Relaxed crystal structures

HfCuGeAs (P4/nmm), relaxed in r2SCAN+rVV10:
{"group": "P4/nmm", "origin": 2, "cell": {"a": 3.677, "c": 9.568}, "sites": [["Hf", "2c", 0.25, 0.25, 0.275], ["Cu", "2a", 0.75, 0.25, 0], ["Ge", "2b", 0.75, 0.25, 0.5], ["As", "2c", 0.25, 0.25, 0.8228]]}

SrCaCuGe3 (Fmmm), relaxed in r2SCAN+rVV10:
{"group": "Fmmm", "cell": {"a": 8.34, "b": 8.964, "c": 14.375}, "sites": [["Sr", "8h", 0, 0.2452, 0], ["Ca", "8f", 0.25, 0.25, 0.25], ["Cu", "8i", 0, 0, 0.3334], ["Ge", "8i", 0, 0, 0.1726], ["Ge", "16n", 0.2441, 0, 0.4135]]}

Cu3Ge (Pmmn), relaxed in r2SCAN+rVV10:
{"group": "Pmmn", "origin": 2, "cell": {"a": 5.214, "b": 4.158, "c": 4.507}, "sites": [["Ge", "2a", 0.25, 0.25, 0.3248], ["Cu", "2b", 0.25, 0.75, 0.665], ["Cu", "4f", -0.0013, 0.25, 0.836]]}

Cu8Ge3 (P21/m), relaxed in r2SCAN+rVV10:
{"group": "P2_1/m", "cell": {"a": 4.512, "b": 4.205, "c": 14.52, "beta": 98.58}, "sites": [["Ge", "2e", 0.1312, 0.25, 0.0529], ["Cu", "2e", 0.6767, 0.25, 0.1391], ["Cu", "2e", 0.2115, 0.25, 0.2313], ["Cu", "2e", 0.7526, 0.25, 0.319], ["Ge", "2e", 0.2837, 0.25, 0.4104], ["Cu", "2e", 0.8374, 0.25, 0.5004], ["Cu", "2e", 0.3783, 0.25, 0.5906], ["Cu", "2e", 0.9215, 0.25, 0.6799], ["Ge", "2e", 0.4517, 0.25, 0.7723], ["Cu", "2e", 0.0032, 0.25, 0.8617], ["Cu", "2e", 0.5495, 0.25, 0.9544]]}

Zr2CuGe4 (Cmcm), relaxed in r2SCAN+rVV10:
{"group": "Cmcm", "cell": {"a": 3.787, "b": 33.469, "c": 3.767}, "sites": [["Zr", "4c", 0, 0.0478, 0.25], ["Zr", "4c", 0, 0.3219, 0.25], ["Cu", "4c", 0, 0.7499, 0.25], ["Ge", "4c", 0, 0.2034, 0.25], ["Ge", "4c", 0, 0.4736, 0.25], ["Ge", "4c", 0, 0.6133, 0.25], ["Ge", "4c", 0, 0.8864, 0.25]]}

Zr2CuGe4 (Amm2), relaxed in r2SCAN+rVV10:
{"group": "Amm2", "cell": {"a": 3.992, "b": 3.823, "c": 15.903}, "sites": [["Zr", "2a", 0, 0, 0.099], ["Zr", "2b", 0.5, 0, 0.8932], ["Cu", "2a", 0, 0, 0.3218], ["Ge", "2a", 0, 0, 0.4621], ["Ge", "2b", 0.5, 0, 0.5556], ["Ge", "2a", 0, 0, 0.7337], ["Ge", "2b", 0.5, 0, 0.2364]]}

TaCuGe2 (P4/nmm), relaxed in r2SCAN+rVV10:
{"group": "P4/nmm", "origin": 2, "cell": {"a": 3.66, "c": 8.903}, "sites": [["Ta", "2c", 0.25, 0.25, 0.272], ["Cu", "2a", 0.75, 0.25, 0], ["Ge", "2b", 0.75, 0.25, 0.5], ["Ge", "2c", 0.25, 0.25, 0.8159]]}

HfCuGe2 (P4/nmm), relaxed in r2SCAN+rVV10:
{"group": "P4/nmm", "origin": 2, "cell": {"a": 3.755, "c": 9.057}, "sites": [["Hf", "2c", 0.25, 0.25, 0.2624], ["Cu", "2a", 0.75, 0.25, 0], ["Ge", "2b", 0.75, 0.25, 0.5], ["Ge", "2c", 0.25, 0.25, 0.8253]]}
